Relaxed structures: Cmcm NiB(010) on Pmn21 Cu2ZnSiS4(010)

10 cells of NiB(010) on 2 of Cu2ZnSiS4(010), with [001] along [001]; the film is strained by +3.0% and +0.2% in the plane and −0.8% along its normal. The learned potential PET-MAD placed the film on the substrate, for up to three pairs of terminations. DFT then relaxed up to 6 Å on each side of the interface, with the rest of the substrate held and the rest of the film rigid, and the same atoms of each slab alone.

The interface (60 B, 24 Cu, 60 Ni, 48 S, 12 Si and 12 Zn atoms), relaxed in r2SCAN+rVV10:
216
Lattice="6.0986 0 0 0 14.566 0 0 0 43.2" pbc="T T F"
S 0.712 1.728 7.368
S 0.714 5.562 7.366
S 0.712 9.011 7.368
S 0.714 12.845 7.366
Cu 2.787 1.819 8.057
Cu 2.786 5.462 8.06
Cu 2.787 9.102 8.057
Cu 2.786 12.745 8.06
S 4.014 0 8.387
S 4.014 7.283 8.387
Si 0.075 0.003 8.452
Si 0.075 7.286 8.452
Zn 0.134 3.647 8.59
Zn 0.134 10.93 8.59
S 3.852 3.641 8.729
S 3.852 10.924 8.729
S 0.755 0.004 10.502
Zn 3.095 0.002 10.547
S 0.755 7.287 10.502
Zn 3.095 7.285 10.547
Si 3.098 3.643 10.729
Si 3.098 10.927 10.729
S 0.959 3.643 10.771
S 0.959 10.926 10.771
Cu 6.093 1.79 11.686
S 3.828 1.901 11.748
S 3.828 5.387 11.747
Cu 6.092 5.499 11.684
Cu 6.093 9.073 11.686
S 3.828 9.184 11.748
S 3.828 12.67 11.747
Cu 6.092 12.782 11.684
S 0.771 1.729 13.846
S 0.771 5.554 13.846
S 0.771 9.012 13.846
S 0.771 12.837 13.846
Cu 3.031 1.84 13.89
Cu 3.031 5.443 13.89
Cu 3.031 9.123 13.89
Cu 3.031 12.726 13.89
S 4.003 0 14.829
S 4.003 7.283 14.829
Si 0.045 0 14.893
Si 0.045 7.283 14.893
Zn 0.037 3.642 15.011
Zn 0.037 10.925 15.011
S 3.802 3.642 15.06
S 3.802 10.925 15.06
S 0.752 0 16.906
S 0.752 7.283 16.906
Zn 3.087 0 16.955
Zn 3.087 7.283 16.955
S 0.954 3.642 17.137
Si 3.094 3.642 17.074
S 0.954 10.925 17.137
Si 3.094 10.925 17.074
Cu 6.08 1.802 18.077
S 3.82 1.912 18.12
S 3.82 5.37 18.12
Cu 6.08 5.481 18.077
Cu 6.08 9.085 18.077
S 3.82 9.195 18.12
S 3.82 12.653 18.12
Cu 6.08 12.764 18.077
S 0.777 1.719 20.212
Cu 3.023 1.826 20.246
Cu 3.024 12.738 20.246
S 0.777 12.845 20.212
Cu 3.011 5.491 20.274
S 0.743 5.57 20.255
S 0.743 8.993 20.254
Cu 3.011 9.072 20.274
S 4.045 -0.001 21.118
Si 0.094 -0.001 21.338
Si 0.018 7.282 21.338
S 3.965 7.282 21.336
Zn 0.025 3.599 21.365
S 3.786 3.635 21.378
S 3.786 10.928 21.377
Zn 0.025 10.965 21.365
Zn 3.013 14.564 23.157
S 0.751 -0.001 23.316
Si 3.102 3.542 23.391
S 0.743 7.281 23.387
Si 3.102 11.021 23.39
S 0.993 3.748 23.455
Zn 3.058 7.282 23.496
S 0.994 10.816 23.454
S 3.974 1.822 24.319
S 3.975 12.741 24.319
S 3.883 5.241 24.451
S 3.883 9.322 24.451
Cu 6.046 5.853 25.087
Cu 6.043 8.704 25.089
Cu 5.957 2.865 25.175
Cu 5.957 11.695 25.175
Ni 4.014 1.464 26.608
Ni 4.013 13.096 26.607
Ni 4.009 4.446 26.661
Ni 4.008 10.115 26.661
Ni 1.125 1.417 26.811
Ni 1.144 4.357 26.788
Ni 1.163 7.28 26.778
Ni 4.138 7.28 26.825
Ni 1.144 10.202 26.788
Ni 1.125 13.143 26.811
B 2.617 2.914 27.22
B 5.675 2.893 27.187
B 5.708 5.828 27.18
B 5.707 8.732 27.18
B 2.616 11.645 27.22
B 5.675 11.667 27.187
B 2.614 14.563 27.169
B 5.671 14.563 27.175
B 2.62 5.844 27.265
B 2.62 8.716 27.265
B 4.168 2.926 28.122
B 4.168 11.634 28.123
B 4.164 14.563 28.098
B 1.085 2.89 28.205
B 1.087 5.811 28.217
B 4.189 5.813 28.192
B 1.087 8.748 28.217
B 4.189 8.747 28.192
B 1.085 11.669 28.204
B 1.077 14.563 28.207
Ni 2.653 1.449 28.768
Ni 5.654 1.447 28.776
Ni 2.641 4.366 28.785
Ni 5.672 4.364 28.771
Ni 2.612 7.28 28.816
Ni 5.719 7.28 28.805
Ni 2.641 10.193 28.785
Ni 5.672 10.196 28.771
Ni 2.653 13.111 28.768
Ni 5.654 13.113 28.776
Ni 4.158 2.91 30.241
Ni 4.168 5.822 30.25
Ni 4.168 8.738 30.25
Ni 4.158 11.65 30.241
Ni 4.155 14.563 30.241
Ni 1.118 2.902 30.259
Ni 1.118 5.812 30.273
Ni 1.118 8.748 30.273
Ni 1.118 11.657 30.259
Ni 1.119 14.563 30.259
B 2.638 1.452 30.828
B 5.676 1.453 30.83
B 2.636 4.362 30.836
B 5.678 4.361 30.83
B 2.636 7.28 30.846
B 5.682 7.28 30.84
B 2.636 10.198 30.836
B 5.678 10.199 30.83
B 2.638 13.108 30.828
B 5.676 13.107 30.83
B 1.108 1.453 31.814
B 4.157 1.453 31.814
B 1.108 4.367 31.814
B 4.157 4.367 31.814
B 1.108 7.28 31.814
B 4.157 7.28 31.814
B 1.108 10.193 31.814
B 4.157 10.193 31.814
B 1.108 13.106 31.814
B 4.157 13.106 31.814
Ni 2.63 2.91 32.375
Ni 5.679 2.91 32.375
Ni 2.63 5.823 32.375
Ni 5.679 5.823 32.375
Ni 2.63 8.737 32.375
Ni 5.679 8.737 32.375
Ni 2.63 11.65 32.375
Ni 5.679 11.65 32.375
Ni 2.63 14.563 32.375
Ni 5.679 14.563 32.375
Ni 1.107 1.454 33.852
Ni 4.156 1.454 33.852
Ni 1.107 4.368 33.852
Ni 4.156 4.368 33.852
Ni 1.107 7.281 33.852
Ni 4.156 7.281 33.852
Ni 1.107 10.194 33.852
Ni 4.156 10.194 33.852
Ni 1.107 13.107 33.852
Ni 4.156 13.107 33.852
B 2.632 0 34.461
B 5.681 0 34.461
B 2.632 2.913 34.461
B 5.681 2.913 34.461
B 2.632 5.826 34.461
B 5.681 5.826 34.461
B 2.632 8.739 34.461
B 5.681 8.739 34.461
B 2.632 11.652 34.461
B 5.681 11.652 34.461
B 1.107 2.911 35.459
B 4.157 2.911 35.459
B 1.107 5.824 35.459
B 4.157 5.824 35.459
B 1.107 8.738 35.459
B 4.157 8.738 35.459
B 1.107 11.651 35.459
B 4.157 11.651 35.459
B 1.107 14.564 35.459
B 4.157 14.564 35.459
Ni 2.631 1.457 35.865
Ni 5.68 1.457 35.865
Ni 2.631 4.37 35.865
Ni 5.68 4.37 35.865
Ni 2.631 7.284 35.865
Ni 5.68 7.284 35.865
Ni 2.631 10.197 35.865
Ni 5.68 10.197 35.865
Ni 2.631 13.11 35.865
Ni 5.68 13.11 35.865

The strained slab of Cmcm NiB(010) alone (60 B and 60 Ni atoms), relaxed in r2SCAN+rVV10:
120
Lattice="6.0986 0 0 0 14.566 0 0 0 22.4" pbc="T T F"
Ni 1.107 1.452 6.67
Ni 4.157 1.452 6.67
Ni 1.107 4.365 6.67
Ni 4.157 4.365 6.67
Ni 1.107 7.279 6.67
Ni 4.157 7.279 6.67
Ni 1.107 10.192 6.67
Ni 4.157 10.192 6.67
Ni 1.107 13.105 6.67
Ni 4.157 13.105 6.67
B 2.632 2.909 7.045
B 5.681 2.909 7.045
B 2.632 5.822 7.045
B 5.681 5.822 7.045
B 2.632 8.735 7.045
B 5.681 8.735 7.045
B 2.632 11.648 7.045
B 5.681 11.648 7.045
B 2.632 14.562 7.045
B 5.681 14.562 7.045
B 1.107 2.909 8.051
B 4.157 2.909 8.051
B 1.107 5.822 8.051
B 4.157 5.822 8.051
B 1.107 8.735 8.051
B 4.157 8.735 8.051
B 1.107 11.648 8.051
B 4.157 11.648 8.051
B 1.107 14.562 8.051
B 4.157 14.562 8.051
Ni 2.632 1.452 8.669
Ni 5.681 1.452 8.669
Ni 2.632 4.365 8.669
Ni 5.681 4.365 8.669
Ni 2.632 7.279 8.669
Ni 5.681 7.279 8.669
Ni 2.632 10.192 8.669
Ni 5.681 10.192 8.669
Ni 2.632 13.105 8.669
Ni 5.681 13.105 8.669
Ni 1.108 2.909 10.134
Ni 4.157 2.909 10.134
Ni 1.108 5.822 10.134
Ni 4.157 5.822 10.134
Ni 1.108 8.735 10.134
Ni 4.157 8.735 10.134
Ni 1.108 11.648 10.134
Ni 4.157 11.648 10.134
Ni 1.108 14.562 10.134
Ni 4.157 14.562 10.134
B 2.632 1.452 10.709
B 5.681 1.452 10.709
B 2.632 4.365 10.709
B 5.681 4.365 10.709
B 2.632 7.278 10.709
B 5.681 7.278 10.709
B 2.632 10.192 10.709
B 5.681 10.192 10.709
B 2.632 13.105 10.709
B 5.681 13.105 10.709
B 1.107 1.452 11.689
B 4.157 1.452 11.689
B 1.107 4.365 11.689
B 4.157 4.365 11.689
B 1.107 7.278 11.689
B 4.157 7.278 11.689
B 1.107 10.191 11.689
B 4.157 10.191 11.689
B 1.107 13.104 11.689
B 4.157 13.104 11.689
Ni 2.63 2.909 12.25
Ni 5.679 2.909 12.25
Ni 2.63 5.822 12.25
Ni 5.679 5.822 12.25
Ni 2.63 8.735 12.25
Ni 5.679 8.735 12.25
Ni 2.63 11.648 12.25
Ni 5.679 11.648 12.25
Ni 2.63 14.561 12.25
Ni 5.679 14.561 12.25
Ni 1.106 1.453 13.727
Ni 4.155 1.453 13.727
Ni 1.106 4.366 13.727
Ni 4.155 4.366 13.727
Ni 1.106 7.279 13.727
Ni 4.155 7.279 13.727
Ni 1.106 10.192 13.727
Ni 4.155 10.192 13.727
Ni 1.106 13.105 13.727
Ni 4.155 13.105 13.727
B 2.631 2.911 14.335
B 5.681 2.911 14.335
B 2.631 5.824 14.335
B 5.681 5.824 14.335
B 2.631 8.738 14.335
B 5.681 8.738 14.335
B 2.631 11.651 14.335
B 5.681 11.651 14.335
B 2.631 14.564 14.335
B 5.681 14.564 14.335
B 1.107 2.91 15.334
B 4.156 2.91 15.334
B 1.107 5.823 15.334
B 4.156 5.823 15.334
B 1.107 8.736 15.334
B 4.156 8.736 15.334
B 1.107 11.649 15.334
B 4.156 11.649 15.334
B 1.107 14.562 15.334
B 4.156 14.562 15.334
Ni 2.631 1.456 15.74
Ni 5.68 1.456 15.74
Ni 2.631 4.369 15.74
Ni 5.68 4.369 15.74
Ni 2.631 7.282 15.74
Ni 5.68 7.282 15.74
Ni 2.631 10.195 15.74
Ni 5.68 10.195 15.74
Ni 2.631 13.108 15.74
Ni 5.68 13.108 15.74
